Relaxed crystal structures

NaZnSi (P4/nmm), relaxed in r2SCAN:
{"group": "P4/nmm", "origin": 2, "cell": {"a": 4.011, "c": 7.305}, "sites": [["Na", "2c", 0.25, 0.25, 0.357], ["Zn", "2a", 0.75, 0.25, 0], ["Si", "2c", 0.25, 0.25, 0.7904]]}

NaCuAs (P4/nmm), relaxed in PBE:
{"group": "P4/nmm", "origin": 2, "cell": {"a": 4.031, "c": 7.046}, "sites": [["Na", "2c", 0.25, 0.25, 0.3478], ["Cu", "2a", 0.75, 0.25, 0], ["As", "2c", 0.25, 0.25, 0.7931]]}

NaCuAs (P4/nmm), relaxed in r2SCAN:
{"group": "P4/nmm", "origin": 2, "cell": {"a": 3.981, "c": 6.976}, "sites": [["Na", "2c", 0.25, 0.25, 0.3475], ["Cu", "2a", 0.75, 0.25, 0], ["As", "2c", 0.25, 0.25, 0.7925]]}

NaTiSb (P4/nmm), relaxed in PBE:
{"group": "P4/nmm", "origin": 2, "cell": {"a": 4.363, "c": 7.848}, "sites": [["Na", "2c", 0.25, 0.25, 0.352], ["Ti", "2a", 0.75, 0.25, 0], ["Sb", "2c", 0.25, 0.25, 0.7737]]}

NaBeSi (P4/nmm), relaxed in r2SCAN:
{"group": "P4/nmm", "origin": 2, "cell": {"a": 3.807, "c": 7.096}, "sites": [["Na", "2c", 0.25, 0.25, 0.3529], ["Be", "2a", 0.75, 0.25, 0], ["Si", "2c", 0.25, 0.25, 0.8129]]}

NaCdPb (P4/nmm), relaxed in PBE:
{"group": "P4/nmm", "origin": 2, "cell": {"a": 4.539, "c": 8.416}, "sites": [["Na", "2c", 0.25, 0.25, 0.3451], ["Cd", "2a", 0.75, 0.25, 0], ["Pb", "2c", 0.25, 0.25, 0.7472]]}

NaSn2 (P4/nmm), relaxed in r2SCAN:
{"group": "P4/nmm", "origin": 2, "cell": {"a": 5.09, "c": 7.207}, "sites": [["Na", "2c", 0.25, 0.25, 0.327], ["Sn", "2a", 0.75, 0.25, 0], ["Sn", "2c", 0.25, 0.25, 0.7699]]}
